Relaxed structures: Pnnm CuSe2(101) on Fm-3m TiC(100)

1 cell of CuSe2(101) on 4 of TiC(100), with [10-1] along [011]; the film is strained by −1.2% and −2.1% in the plane and +2.6% along its normal. The learned potential PET-MAD placed the film on the substrate, for up to three pairs of terminations. DFT then relaxed up to 6 Å on each side of the interface, with the rest of the substrate held and the rest of the film rigid, and the same atoms of each slab alone.

The interface (24 C, 8 Cu, 16 Se and 24 Ti atoms), relaxed in r2SCAN+rVV10:
72
Lattice="6.1178 0 0 0 6.1178 0 0 0 38.4" pbc="T T F"
C 3.058 0 7.414
C 6.117 0 7.414
C 3.058 3.059 7.414
C 6.117 3.059 7.414
Ti 1.528 1.53 7.514
Ti 4.587 1.53 7.514
Ti 1.528 4.589 7.514
Ti 4.587 4.589 7.514
Ti 3.058 0.002 9.604
Ti 6.117 0.002 9.604
C 1.528 1.529 9.587
C 4.587 1.529 9.587
Ti 3.058 3.061 9.604
Ti 6.117 3.061 9.604
C 1.528 4.588 9.587
C 4.587 4.588 9.587
Ti 1.528 1.532 11.748
Ti 4.587 1.532 11.748
C 0 3.058 11.74
C 3.059 3.058 11.74
Ti 1.528 4.591 11.748
Ti 4.587 4.591 11.748
C 0 6.117 11.74
C 3.059 6.117 11.74
Ti 0.001 0.001 13.897
Ti 3.054 0.003 13.901
C 1.527 1.53 13.912
C 4.585 1.532 13.909
Ti 3.056 3.061 13.898
Ti 6.114 3.061 13.905
C 1.528 4.59 13.925
C 4.586 4.59 13.906
Ti 4.589 1.534 16.026
Ti 1.518 4.583 16.042
Ti 4.586 4.6 16.041
C 3.055 0.001 16.069
Ti 1.519 1.531 16.059
C 0.005 3.064 16.083
C 3.047 3.072 16.088
C 0 6.115 16.089
Ti 3.092 3.057 18.137
Ti 6.087 0.01 18.163
Ti 3.096 0.052 18.153
C 1.528 1.513 18.244
C 4.577 1.57 18.167
Ti 6.062 3.032 18.203
C 4.599 4.572 18.211
C 1.543 4.585 18.332
Cu 1.443 1.373 20.173
Se 1.518 4.639 20.284
Se 4.369 5.923 20.446
Se 6.034 2.973 21.1
Cu 3.752 3.766 21.359
Se 3.138 1.477 21.805
Se 0.353 0.031 23.617
Se 3.466 4.538 23.67
Cu 2.66 0.777 24.23
Cu 5.736 3.879 24.348
Se 5.054 1.483 24.782
Se 1.929 3.106 24.752
Se 2.549 0.066 26.746
Se 5.608 4.581 26.756
Cu 4.864 0.758 27.379
Cu 1.805 3.887 27.364
Se 1.068 1.531 27.82
Se 4.119 3.114 27.818
Se 4.733 0.051 29.965
Se 1.675 4.595 29.963
Cu 0.968 0.908 30.217
Cu 4.027 3.734 30.217
Se 3.22 1.526 31.019
Se 0.158 3.118 31.013

The strained slab of Pnnm CuSe2(101) alone (8 Cu and 16 Se atoms), relaxed in r2SCAN+rVV10:
24
Lattice="6.1178 0 0 0 6.1178 0 0 0 24" pbc="T T F"
Se 4.368 0.076 6.788
Se 1.309 4.611 6.786
Cu 0.489 0.691 7.575
Cu 3.547 3.996 7.575
Se 2.857 1.555 7.85
Se 5.915 3.132 7.846
Se 0.415 0.081 9.976
Se 3.475 4.604 9.975
Cu 2.728 0.874 10.382
Cu 5.787 3.811 10.381
Se 5.032 1.521 11.041
Se 1.971 3.165 11.037
Se 2.553 0.085 12.964
Se 5.612 4.599 12.974
Cu 4.869 0.777 13.597
Cu 1.809 3.906 13.582
Se 1.073 1.55 14.038
Se 4.124 3.133 14.036
Se 4.737 0.07 16.183
Se 1.68 4.614 16.181
Cu 0.972 0.927 16.435
Cu 4.032 3.753 16.435
Se 3.225 1.545 17.237
Se 0.163 3.136 17.231
